Relaxed structures: Ni2SnSb

In Ni2SnSb, every Sn atom was replaced by Ga, Ge or In. Each began in the structure of Ni2SnSb, and the atoms and the lattice relaxed within its symmetry.

Ni2SnSb (P-6m2), relaxed in BLYP (VASP):
{"group": "P-6m2", "cell": {"a": 4.05, "c": 5.276}, "sites": [["Ni", "2i", "2/3", "1/3", 0.2524], ["Sb", "1d", "1/3", "2/3", 0.5], ["Sn", "1a", 0, 0, 0]]}

Ni2SnSb (P-6m2), relaxed in TM (VASP):
{"group": "P-6m2", "cell": {"a": 3.913, "c": 5.013}, "sites": [["Ni", "2i", "2/3", "1/3", 0.2532], ["Sb", "1d", "1/3", "2/3", 0.5], ["Sn", "1a", 0, 0, 0]]}

Ni2SnSb (P-6m2), relaxed in HSE06 (our DFT code):
{"group": "P-6m2", "cell": {"a": 3.876, "c": 5.176}, "sites": [["Ni", "2i", "2/3", "1/3", 0.2539], ["Sb", "1d", "1/3", "2/3", 0.5], ["Sn", "1a", 0, 0, 0]]}

Ni2SnSb (P-6m2), relaxed in LDA (CP2K):
{"group": "P-6m2", "cell": {"a": 3.905, "c": 4.948}, "sites": [["Ni", "2i", "2/3", "1/3", 0.2518], ["Sb", "1d", "1/3", "2/3", 0.5], ["Sn", "1a", 0, 0, 0]]}

Ni2GaSb (P-6m2), relaxed in PBEsol (our DFT code):
{"group": "P-6m2", "cell": {"a": 3.788, "c": 4.922}, "sites": [["Ga", "1a", 0, 0, 0], ["Ni", "2i", "2/3", "1/3", 0.2434], ["Sb", "1d", "1/3", "2/3", 0.5]]}

Ni2GaSb (P-6m2), relaxed in BLYP (VASP):
{"group": "P-6m2", "cell": {"a": 3.928, "c": 5.114}, "sites": [["Ga", "1a", 0, 0, 0], ["Ni", "2i", "2/3", "1/3", 0.2425], ["Sb", "1d", "1/3", "2/3", 0.5]]}

Ni2GaSb (P-6m2), relaxed in TM (VASP):
{"group": "P-6m2", "cell": {"a": 3.78, "c": 4.922}, "sites": [["Ga", "1a", 0, 0, 0], ["Ni", "2i", "2/3", "1/3", 0.2442], ["Sb", "1d", "1/3", "2/3", 0.5]]}

Ni2GaSb (P-6m2), relaxed in r2SCAN+rVV10 (our DFT code):
{"group": "P-6m2", "cell": {"a": 3.791, "c": 4.928}, "sites": [["Ga", "1a", 0, 0, 0], ["Ni", "2i", "2/3", "1/3", 0.2434], ["Sb", "1d", "1/3", "2/3", 0.5]]}

Ni2GaSb (P-6m2), relaxed in HSE06 (our DFT code):
{"group": "P-6m2", "cell": {"a": 3.788, "c": 4.965}, "sites": [["Ga", "1a", 0, 0, 0], ["Ni", "2i", "2/3", "1/3", 0.2455], ["Sb", "1d", "1/3", "2/3", 0.5]]}

Ni2GaSb (P-6m2), relaxed in LDA (CP2K):
{"group": "P-6m2", "cell": {"a": 3.771, "c": 4.865}, "sites": [["Ga", "1a", 0, 0, 0], ["Ni", "2i", "2/3", "1/3", 0.2418], ["Sb", "1d", "1/3", "2/3", 0.5]]}

Ni2GeSb (P-6m2), relaxed in PBEsol (our DFT code):
{"group": "P-6m2", "cell": {"a": 3.766, "c": 4.96}, "sites": [["Ge", "1a", 0, 0, 0], ["Ni", "2i", "2/3", "1/3", 0.2411], ["Sb", "1d", "1/3", "2/3", 0.5]]}

Ni2GeSb (P-6m2), relaxed in BLYP (VASP):
{"group": "P-6m2", "cell": {"a": 3.888, "c": 5.213}, "sites": [["Ge", "1a", 0, 0, 0], ["Ni", "2i", "2/3", "1/3", 0.2394], ["Sb", "1d", "1/3", "2/3", 0.5]]}

Ni2GeSb (P-6m2), relaxed in TM (VASP):
{"group": "P-6m2", "cell": {"a": 3.754, "c": 4.947}, "sites": [["Ge", "1a", 0, 0, 0], ["Ni", "2i", "2/3", "1/3", 0.2412], ["Sb", "1d", "1/3", "2/3", 0.5]]}

Ni2GeSb (P-6m2), relaxed in r2SCAN+rVV10 (our DFT code):
{"group": "P-6m2", "cell": {"a": 3.764, "c": 4.982}, "sites": [["Ge", "1a", 0, 0, 0], ["Ni", "2i", "2/3", "1/3", 0.2407], ["Sb", "1d", "1/3", "2/3", 0.5]]}

Ni2GeSb (P-6m2), relaxed in HSE06 (our DFT code):
{"group": "P-6m2", "cell": {"a": 3.704, "c": 5.164}, "sites": [["Ge", "1a", 0, 0, 0], ["Ni", "2i", "2/3", "1/3", 0.2387], ["Sb", "1d", "1/3", "2/3", 0.5]]}

Ni2GeSb (P-6m2), relaxed in LDA (CP2K):
{"group": "P-6m2", "cell": {"a": 3.749, "c": 4.896}, "sites": [["Ge", "1a", 0, 0, 0], ["Ni", "2i", "2/3", "1/3", 0.2397], ["Sb", "1d", "1/3", "2/3", 0.5]]}

Ni2InSb (P-6m2), relaxed in r2SCAN (our DFT code):
{"group": "P-6m2", "cell": {"a": 3.943, "c": 5.071}, "sites": [["In", "1a", 0, 0, 0], ["Ni", "2i", "2/3", "1/3", 0.2571], ["Sb", "1d", "1/3", "2/3", 0.5]]}

Ni2InSb (P-6m2), relaxed in PBEsol (our DFT code):
{"group": "P-6m2", "cell": {"a": 3.922, "c": 5.039}, "sites": [["In", "1a", 0, 0, 0], ["Ni", "2i", "2/3", "1/3", 0.2564], ["Sb", "1d", "1/3", "2/3", 0.5]]}

Ni2InSb (P-6m2), relaxed in BLYP (VASP):
{"group": "P-6m2", "cell": {"a": 4.068, "c": 5.249}, "sites": [["In", "1a", 0, 0, 0], ["Ni", "2i", "2/3", "1/3", 0.2568], ["Sb", "1d", "1/3", "2/3", 0.5]]}

Ni2InSb (P-6m2), relaxed in TM (VASP):
{"group": "P-6m2", "cell": {"a": 3.912, "c": 5.041}, "sites": [["In", "1a", 0, 0, 0], ["Ni", "2i", "2/3", "1/3", 0.2573], ["Sb", "1d", "1/3", "2/3", 0.5]]}

Ni2InSb (P-6m2), relaxed in r2SCAN+rVV10 (our DFT code):
{"group": "P-6m2", "cell": {"a": 3.927, "c": 5.05}, "sites": [["In", "1a", 0, 0, 0], ["Ni", "2i", "2/3", "1/3", 0.2568], ["Sb", "1d", "1/3", "2/3", 0.5]]}

Ni2InSb (P-6m2), relaxed in HSE06 (our DFT code):
{"group": "P-6m2", "cell": {"a": 3.917, "c": 5.108}, "sites": [["In", "1a", 0, 0, 0], ["Ni", "2i", "2/3", "1/3", 0.2592], ["Sb", "1d", "1/3", "2/3", 0.5]]}

Ni2InSb (P-6m2), relaxed in LDA (CP2K):
{"group": "P-6m2", "cell": {"a": 3.91, "c": 4.96}, "sites": [["In", "1a", 0, 0, 0], ["Ni", "2i", "2/3", "1/3", 0.2548], ["Sb", "1d", "1/3", "2/3", 0.5]]}

Ni2GaSb (P-6m2), held on the lattice of Ni2SnSb, relaxed in r2SCAN (our DFT code):
{"group": "P-6m2", "cell": {"a": 3.938, "c": 5.061}, "sites": [["Ga", "1a", 0, 0, 0], ["Ni", "2i", "2/3", "1/3", 0.2443], ["Sb", "1d", "1/3", "2/3", 0.5]]}

Ni2GaSb (P-6m2), held on the lattice of Ni2SnSb, relaxed in PBEsol (our DFT code):
{"group": "P-6m2", "cell": {"a": 3.92, "c": 5.027}, "sites": [["Ga", "1a", 0, 0, 0], ["Ni", "2i", "2/3", "1/3", 0.2442], ["Sb", "1d", "1/3", "2/3", 0.5]]}

Ni2GaSb (P-6m2), held on the lattice of Ni2SnSb, relaxed in BLYP (VASP):
{"group": "P-6m2", "cell": {"a": 4.05, "c": 5.276}, "sites": [["Ga", "1a", 0, 0, 0], ["Ni", "2i", "2/3", "1/3", 0.2429], ["Sb", "1d", "1/3", "2/3", 0.5]]}

Ni2GaSb (P-6m2), held on the lattice of Ni2SnSb, relaxed in TM (VASP):
{"group": "P-6m2", "cell": {"a": 3.913, "c": 5.014}, "sites": [["Ga", "1a", 0, 0, 0], ["Ni", "2i", "2/3", "1/3", 0.2451], ["Sb", "1d", "1/3", "2/3", 0.5]]}

Ni2GaSb (P-6m2), held on the lattice of Ni2SnSb, relaxed in r2SCAN+rVV10 (our DFT code):
{"group": "P-6m2", "cell": {"a": 3.924, "c": 5.039}, "sites": [["Ga", "1a", 0, 0, 0], ["Ni", "2i", "2/3", "1/3", 0.2442], ["Sb", "1d", "1/3", "2/3", 0.5]]}

Ni2GaSb (P-6m2), held on the lattice of Ni2SnSb, relaxed in HSE06 (our DFT code):
{"group": "P-6m2", "cell": {"a": 3.875, "c": 5.174}, "sites": [["Ga", "1a", 0, 0, 0], ["Ni", "2i", "2/3", "1/3", 0.2467], ["Sb", "1d", "1/3", "2/3", 0.5]]}

Ni2GaSb (P-6m2), held on the lattice of Ni2SnSb, relaxed in LDA (CP2K):
{"group": "P-6m2", "cell": {"a": 3.905, "c": 4.949}, "sites": [["Ga", "1a", 0, 0, 0], ["Ni", "2i", "2/3", "1/3", 0.2422], ["Sb", "1d", "1/3", "2/3", 0.5]]}
